Relaxed crystal structures

Lu2Tc2O7 (Fd-3m), relaxed in r2SCAN:
{"group": "Fd-3m", "origin": 2, "cell": {"a": 10.122}, "sites": [["Lu", "16c", 0, 0, 0], ["Tc", "16d", 0.5, 0.5, 0.5], ["O", "8a", 0.125, 0.125, 0.125], ["O", "48f", 0.4106, 0.125, 0.125]]}

Y2Re2O7 (Fd-3m), relaxed in r2SCAN:
{"group": "Fd-3m", "origin": 2, "cell": {"a": 10.249}, "sites": [["Y", "16c", 0, 0, 0], ["Re", "16d", 0.5, 0.5, 0.5], ["O", "8a", 0.125, 0.125, 0.125], ["O", "48f", 0.4118, 0.125, 0.125]]}

Hg2Os2O7 (Fd-3m), relaxed in r2SCAN:
{"group": "Fd-3m", "origin": 2, "cell": {"a": 10.285}, "sites": [["Hg", "16c", 0, 0, 0], ["Os", "16d", 0.5, 0.5, 0.5], ["O", "8a", 0.125, 0.125, 0.125], ["O", "48f", 0.4348, 0.125, 0.125]]}
